Relaxed point defects in NaBiS2 (P41212)

Each is one defect in a periodic cell, named by the atoms that it adds and removes. Nearby atoms may have rearranged, and its site needn't be the most stable one. Unless it was free, the lattice is the bulk crystal's, which may come from another functional.

One Bi vacancy (Bi15Na16S32), relaxed in r2SCAN+rVV10:
63
Lattice="11.3867 0 0 0 11.3867 0 11.3867 11.3867 11.5642" pbc="T T T"
Na 1.404 1.356 0.019
Na 7.087 1.402 0.009
S 7.317 4.221 0.004
Na 7.068 7.046 0.014
Na 1.408 7.08 0.036
Bi 10.05 10.037 0.013
S 4.231 1.244 0.097
S 9.96 1.288 0.098
S 9.956 6.992 0.098
S 4.22 7.214 0.142
S 1.823 4.196 0.198
S 3.744 4.193 0.892
Bi 4.113 12.768 2.711
S 9.996 4.142 2.831
Bi 4.147 7.256 2.779
S 9.994 9.835 2.827
Na 7.225 4.258 2.918
Bi 9.856 7.194 2.905
Na 12.815 9.934 2.931
S 4.308 9.965 2.859
Na 7.152 9.953 2.914
Bi 9.845 12.894 2.906
Na 12.785 4.239 3.006
S 7.218 7.072 2.981
S 12.942 7.058 2.989
S 7.212 12.821 2.981
S 12.925 12.791 2.967
S 15.772 7.129 5.705
S 10.099 7.154 5.712
S 10.103 12.844 5.712
S 15.77 12.862 5.666
Bi 6.989 7.033 5.817
Bi 12.731 7.034 5.844
Na 9.995 9.994 5.796
Na 15.693 9.989 5.798
Bi 6.981 12.745 5.812
Bi 12.733 12.733 5.848
Na 9.986 15.684 5.836
S 7.153 10.093 5.883
S 12.86 10.088 5.901
S 7.129 15.779 5.88
S 12.863 15.78 5.949
Na 15.69 15.681 6.046
S 12.786 12.917 8.62
S 18.466 12.919 8.615
S 12.771 18.619 8.623
S 18.468 18.629 8.611
Bi 12.894 9.884 8.709
Bi 18.618 9.882 8.682
Na 9.937 12.858 8.678
Na 15.645 12.861 8.685
Bi 18.577 15.566 8.748
S 9.794 15.69 8.743
Na 9.933 18.512 8.681
Na 15.64 18.471 8.705
S 9.87 10.001 8.768
S 15.552 9.977 8.784
Bi 13.111 15.578 8.791
S 15.587 15.671 8.787
S 12.698 21.299 11.511
Bi 15.768 21.317 11.513
S 18.408 21.298 11.496
Bi 21.242 15.733 11.561
